Relaxed structures from a DFT study of Au on C's site in SiC (P63mc)

They can include metastable forms and reference structures, such as a clean host or a free molecule. Learned potentials proposed many of the starting structures, and made any amorphous part.

A periodic cell (AuC47Si48, charge +1, net moment 2 μB), relaxed in DD-RSH-CAM:
96
Lattice="0 0 10.0772 9.2335 5.3309 0 0 10.6619 0" pbc="T T T"
Si 0.001 5.327 0
Si 3.092 5.342 0.006
Si 6.159 5.332 0.002
Si 1.542 7.983 0.005
Si 4.606 8.002 0.003
Si 3.076 10.664 -0.001
Si 6.147 10.669 0.004
Si 4.634 13.333 0.006
Si 7.694 13.312 0.004
C 1.588 2.694 1.806
C 7.646 8.021 1.81
C 9.23 15.937 1.809
C 0 5.323 1.894
C 3.087 5.34 1.889
C 6.16 5.333 1.895
C 1.538 7.99 1.891
C 4.611 8.001 1.887
C 3.071 10.665 1.894
C 6.15 10.662 1.89
C 4.628 13.33 1.89
C 7.694 13.316 1.888
Si 9.23 7.107 2.095
Si 3.087 1.785 2.503
Si 1.551 4.449 2.504
Si 4.619 4.444 2.518
Si 3.077 7.113 2.516
Si 6.146 7.112 2.505
Si 1.529 9.768 2.502
Si 4.61 9.774 2.518
Si 7.687 9.768 2.503
Si 6.157 12.433 2.516
Si 9.231 12.432 2.518
Si 7.691 15.09 2.506
Au 0.069 1.787 4.367
C 4.619 4.446 4.413
C 1.584 4.526 4.405
C 3.074 7.134 4.407
C 6.088 7.104 4.41
C 1.529 9.763 4.41
C 4.601 9.777 4.414
C 7.684 9.773 4.411
C 3.147 12.441 4.405
C 6.161 12.413 4.407
C 9.228 12.426 4.414
C 7.641 15.024 4.409
Si 0.006 5.326 5.043
Si 6.145 5.322 5.043
Si 3.112 5.38 5.041
Si 1.534 7.966 5.042
Si 4.568 8.016 5.042
Si 3.07 10.671 5.043
Si 6.124 10.672 5.042
Si 4.663 13.334 5.041
Si 7.678 13.265 5.042
Si 1.874 2.88 5.191
Si 7.421 8.102 5.171
Si 9.169 15.67 5.18
C 0.001 5.329 6.923
C 3.091 5.344 6.926
C 6.154 5.329 6.925
C 1.539 7.986 6.925
C 4.608 8.003 6.926
C 3.076 10.663 6.923
C 6.148 10.664 6.925
C 4.633 13.33 6.926
C 7.694 13.312 6.927
C 1.586 2.694 7.01
C 7.665 8.007 6.989
C 9.227 15.951 6.997
Si 0.007 3.569 7.562
Si 3.132 3.584 7.593
Si 1.548 6.213 7.563
Si 4.622 6.23 7.565
Si 7.679 6.207 7.568
Si 0.001 8.831 7.591
Si 3.07 8.885 7.563
Si 6.115 8.909 7.587
Si 1.554 11.547 7.559
Si 7.691 11.54 7.564
Si 4.615 11.558 7.563
Si 6.167 14.212 7.565
C 0.002 3.557 9.442
C 7.692 6.217 9.445
C 6.125 8.905 9.449
C 1.543 11.55 9.441
C 3.124 3.58 9.456
C 1.546 6.21 9.456
C 4.627 6.23 9.456
C 0.003 8.842 9.452
C 3.07 8.887 9.455
C 7.693 11.54 9.455
C 4.613 11.558 9.456
C 6.171 14.218 9.456
Si 1.575 2.686 10.013
Si 7.667 8.012 10.016
Si 0 10.626 10.015

A periodic cell (AuC47Si48, net moment 1 μB), relaxed in DD-RSH-CAM:
96
Lattice="0 0 10.0772 9.2335 5.3309 0 0 10.6619 0" pbc="T T T"
Si 4.63 2.673 0.006
Si 0.001 5.324 0.001
Si 3.091 5.338 0.006
Si 6.163 5.334 0.001
Si 1.54 7.981 0.005
Si 4.605 8.004 0.005
Si 3.072 10.665 0.001
Si 6.143 10.67 0.004
Si 7.696 13.312 0.005
C 1.583 2.69 1.814
C 7.649 8.022 1.809
C 0 10.609 1.81
C 0 5.322 1.893
C 3.087 5.335 1.888
C 6.163 5.335 1.895
C 1.54 7.985 1.887
C 4.608 8.001 1.887
C 3.071 10.665 1.893
C 6.146 10.668 1.887
C 4.626 13.332 1.888
C 7.694 13.316 1.888
Si 9.23 7.106 2.165
Si 3.083 1.784 2.51
Si 1.548 4.442 2.51
Si 4.622 4.445 2.52
Si -0.001 7.1 2.52
Si 3.077 7.107 2.522
Si 6.149 7.117 2.511
Si 1.534 9.761 2.51
Si 4.61 9.776 2.52
Si 7.681 9.774 2.51
Si 6.155 12.438 2.522
Si 7.699 15.093 2.511
Au 0.001 1.778 4.413
C 4.63 4.449 4.414
C 1.585 4.512 4.407
C 0 7.093 4.413
C 3.08 7.107 4.409
C 6.073 7.117 4.409
C 1.582 9.688 4.408
C 4.605 9.78 4.413
C 7.642 9.85 4.407
C 3.165 12.442 4.407
C 6.158 12.44 4.409
C 7.662 15.029 4.409
Si -0.001 5.323 5.035
Si 6.166 5.336 5.036
Si 3.116 5.364 5.038
Si 1.552 7.94 5.039
Si 4.568 8.012 5.037
Si 3.073 10.664 5.035
Si 6.114 10.7 5.039
Si 4.667 13.343 5.039
Si 7.686 13.277 5.037
Si 1.835 2.833 5.158
Si 7.407 8.169 5.155
Si 0.008 10.325 5.155
C 0.001 5.327 6.921
C 3.092 5.339 6.926
C 6.159 5.332 6.921
C 1.541 7.978 6.927
C 4.604 8.003 6.926
C 3.076 10.663 6.921
C 6.142 10.671 6.927
C 4.633 13.334 6.927
C 7.695 13.312 6.927
C 1.583 2.69 6.998
C 7.653 8.022 6.997
C 0.002 10.612 6.997
Si 0.002 3.563 7.555
Si 3.123 3.579 7.586
Si 1.547 6.208 7.561
Si 4.623 6.23 7.561
Si 7.689 6.215 7.553
Si 0.003 8.835 7.585
Si 3.068 8.883 7.561
Si 6.115 8.91 7.585
Si 1.549 11.546 7.555
Si 7.689 11.54 7.561
Si 4.613 11.561 7.561
Si 6.169 14.214 7.561
C 0.002 3.556 9.441
C 7.695 6.218 9.439
C 1.543 11.549 9.441
C 3.119 3.576 9.454
C 1.545 6.207 9.455
C 4.627 6.229 9.455
C 0.002 8.84 9.452
C 3.067 8.887 9.455
C 6.118 8.908 9.452
C 7.692 11.539 9.454
C 4.61 11.56 9.455
C 6.17 14.218 9.456
Si 1.569 2.682 10.023
Si 7.666 8.013 10.021
Si 0.001 10.627 10.021
